Relaxed surfaces of ZrMo2O8 (Pmn21)

Miller indices refer to the conventional cell with roughly a = 5.9 Å, b = 7.3 Å, c = 9.2 Å. A slab's termination, or an adsorbate's site, needn't be the most stable one. Unless it was free, the lattice is the bulk crystal's, which may come from another functional.

A (011) slab (8 Mo, 32 O and 4 Zr atoms), relaxed in r2SCAN with the first 19 atoms held:
44
Lattice="5.9078 0 0 0 11.7658 0 0 0 28.5433" pbc="T T F"
O 0 8.219 11.823
O 1.437 5.698 12.131
O 4.47 5.698 12.131
Mo 0 6.635 12.629
O 1.45 10.562 12.704
O 4.457 10.562 12.704
O 0 2.199 12.844
O 2.954 8.322 13.145
O 2.954 3.465 13.237
Mo 2.954 9.976 13.495
O 2.954 0.72 14.031
O 0 6.837 14.325
Mo 2.954 2.328 14.603
O 2.954 10.021 15.306
O 1.517 2.607 15.627
O 4.391 2.607 15.627
O 0 5.049 16.446
O 1.503 7.706 16.495
O 4.404 7.706 16.495
O 2.954 8.363 7.827
Mo 2.954 8.459 9.506
O 1.503 9.476 10.001
O 4.405 9.476 10.001
O 2.954 6.804 10.114
O 0 0.539 10.614
O 1.482 3.195 10.697
O 4.425 3.195 10.697
Mo 0 2.261 11.164
Zr 0 10.226 11.165
Zr 2.954 4.502 11.504
Mo 0 6.785 16.924
Zr 2.954 9.099 17.023
Zr 0 3.038 17.132
O 0 0.903 17.474
O 1.451 10.107 17.968
O 4.457 10.107 17.968
Mo 0 11.134 18.381
O 1.457 3.284 18.454
O 4.451 3.284 18.454
O 0 6.769 18.602
O 2.954 0.844 18.895
Mo 2.954 2.524 19.234
O 0 11.453 20.021
O 2.954 2.752 20.903

A (110) slab (12 Mo, 48 O and 6 Zr atoms), relaxed in r2SCAN:
66
Lattice="9.194 0 0 0 9.4237 0 0 0 29.5895" pbc="T T F"
O 1.043 7.92 7.43
O 4.238 3.164 7.893
O 2.821 0.444 7.964
Mo 1.748 8.785 8.692
O 0.504 0.528 9.511
Mo 3.717 3.324 9.482
O 1.9 3.049 9.599
O 2.91 7.695 9.717
O 4.139 5.051 9.99
O 0.132 7.101 10.095
Zr 0.112 2.31 10.243
O 8.635 4.338 10.22
O 4.583 2.183 10.47
O 6.597 6.411 10.511
Zr 4.538 6.947 10.502
O 5.357 8.903 10.531
O 7.302 1.838 10.698
Mo 8.301 5.98 10.856
Mo 6.154 0.72 11.547
O 0.741 2.164 12.115
O 7.254 9.203 12.441
O 4.16 6.9 12.465
O 8.646 5.988 12.621
O 2.713 3.979 12.76
O 5.119 1.291 12.956
Mo 1.599 2.953 13.506
O 1.862 6.692 14.206
Mo 3.605 6.989 14.176
O 9.047 1.426 14.515
O 2.596 1.828 14.487
O 0.59 4.066 14.469
Zr 9.116 6.022 14.689
O 3.989 8.631 14.734
Zr 4.519 1.221 14.9
O 8.586 8.036 14.856
O 5.187 3.176 15.121
O 7.193 5.415 15.102
O 4.45 5.817 15.075
Mo 8.202 0.253 15.413
O 6.459 0.55 15.383
Mo 6.196 4.29 16.084
O 0.522 5.951 16.633
O 7.31 3.263 16.83
O 4.049 1.255 16.969
O 8.757 0.343 17.124
O 2.657 7.464 17.149
O 5.338 5.079 17.475
Mo 1.557 6.523 18.043
Mo 3.704 1.262 18.734
O 2.705 5.404 18.892
Zr 9.135 0.295 19.087
O 2 0.832 19.078
O 9.18 5.059 19.12
O 0.76 7.764 19.058
Zr 4.709 4.933 19.346
O 4.038 2.905 19.37
O 4.729 0.141 19.495
O 8.736 2.192 19.599
O 7.507 8.971 19.872
O 6.497 4.194 19.99
Mo 8.314 3.919 20.107
O 5.101 6.714 20.078
Mo 6.345 7.881 20.897
O 7.418 6.799 21.626
O 8.835 4.079 21.696
O 5.64 8.746 22.16

A (101) slab (12 Mo, 48 O and 6 Zr atoms), relaxed in r2SCAN with the first 42 atoms held:
66
Lattice="7.342 0 0 0 10.9285 0 0 0 31.7608" pbc="T T F"
O 6.411 0.718 11.943
O 0.402 3.314 11.902
O 0.931 6.183 11.943
O 6.94 8.778 11.902
O 3.081 4.321 12.47
O 4.261 9.785 12.47
Mo 6.77 2.183 12.884
Mo 0.572 7.647 12.884
O 5.319 2.94 13.37
O 2.023 8.404 13.37
Mo 3.334 4.308 14.249
Mo 4.008 9.773 14.249
O 0.402 1.76 14.32
O 6.94 7.224 14.32
O 2.028 5.212 14.83
O 4.777 5.23 14.841
O 2.565 10.694 14.841
O 5.314 10.677 14.83
O 3.081 2.695 15
O 4.261 8.159 15
Zr 1.754 1.35 15.86
Zr 5.588 6.814 15.86
O 0.402 0.121 16.872
O 0.931 2.989 16.913
O 6.94 5.585 16.872
O 6.411 8.453 16.913
O 3.081 1.127 17.44
O 4.261 6.591 17.44
Mo 0.572 4.453 17.854
Mo 6.77 9.918 17.854
O 2.023 5.21 18.34
O 5.319 10.675 18.34
Mo 3.334 1.115 19.219
Mo 4.008 6.579 19.219
O 6.94 4.031 19.291
O 0.402 9.495 19.291
O 2.028 2.019 19.8
O 4.777 2.036 19.811
O 2.565 7.5 19.811
O 5.314 7.483 19.8
O 4.261 4.966 19.97
O 3.081 10.43 19.97
O 4.418 2.411 7.717
O 2.924 7.875 7.717
Mo 4.285 2.235 9.387
Mo 3.057 7.699 9.387
O 4.614 0.453 9.84
O 2.728 5.917 9.84
O 2.646 2.937 9.958
O 4.696 8.401 9.958
O 5.522 3.168 10.103
O 1.82 8.632 10.103
Zr 1.861 4.491 10.953
Zr 5.481 9.955 10.953
Zr 5.729 3.619 20.844
Zr 1.613 9.083 20.844
O 6.96 2.399 21.789
O 0.382 7.863 21.789
O 6.092 5.207 21.978
O 1.25 10.671 21.978
O 2.51 2.337 22.533
O 4.832 7.802 22.533
Mo 1.036 1.486 22.627
Mo 6.306 6.95 22.627
O 0.65 1.365 24.258
O 6.692 6.83 24.258

A (001) slab (8 Mo, 32 O and 4 Zr atoms), relaxed in r2SCAN with the first 26 atoms held:
44
Lattice="5.9078 0 0 0 7.342 0 0 0 34.1532" pbc="T T F"
Mo 2.954 3.334 11.767
O 0 0.931 12.097
O 2.954 2.028 12.842
O 2.954 4.777 12.862
Mo 0 0.572 13.838
O 1.437 6.94 14.259
O 4.47 6.94 14.259
O 0 2.023 14.737
Zr 2.954 5.588 14.746
O 1.503 4.261 15.413
O 4.404 4.261 15.413
Mo 0 4.008 16.364
O 2.954 6.411 16.694
O 0 5.314 17.439
O 0 2.565 17.459
Mo 2.954 6.77 18.435
O 1.517 0.402 18.856
O 4.391 0.402 18.856
Zr 0 1.754 19.343
O 2.954 5.319 19.334
O 1.45 3.081 20.01
O 4.457 3.081 20.01
Mo 2.954 3.334 20.961
O 0 0.931 21.291
O 2.954 2.028 22.036
O 2.954 4.777 22.056
O 2.954 6.398 7.509
Mo 2.954 6.949 9.104
O 1.456 0.651 9.409
O 4.452 0.651 9.409
O 2.954 5.585 10.145
Zr 0 1.716 10.294
O 1.449 3.147 10.792
O 4.459 3.147 10.792
Mo 0 0.735 23.09
O 1.47 7.179 23.578
O 4.438 7.179 23.578
O 0 2.284 23.773
Zr 2.954 5.659 23.895
O 1.546 4.697 24.847
O 4.362 4.697 24.847
Mo 0 4.387 25.868
O 0 2.874 26.616
O 0 5.542 27.095
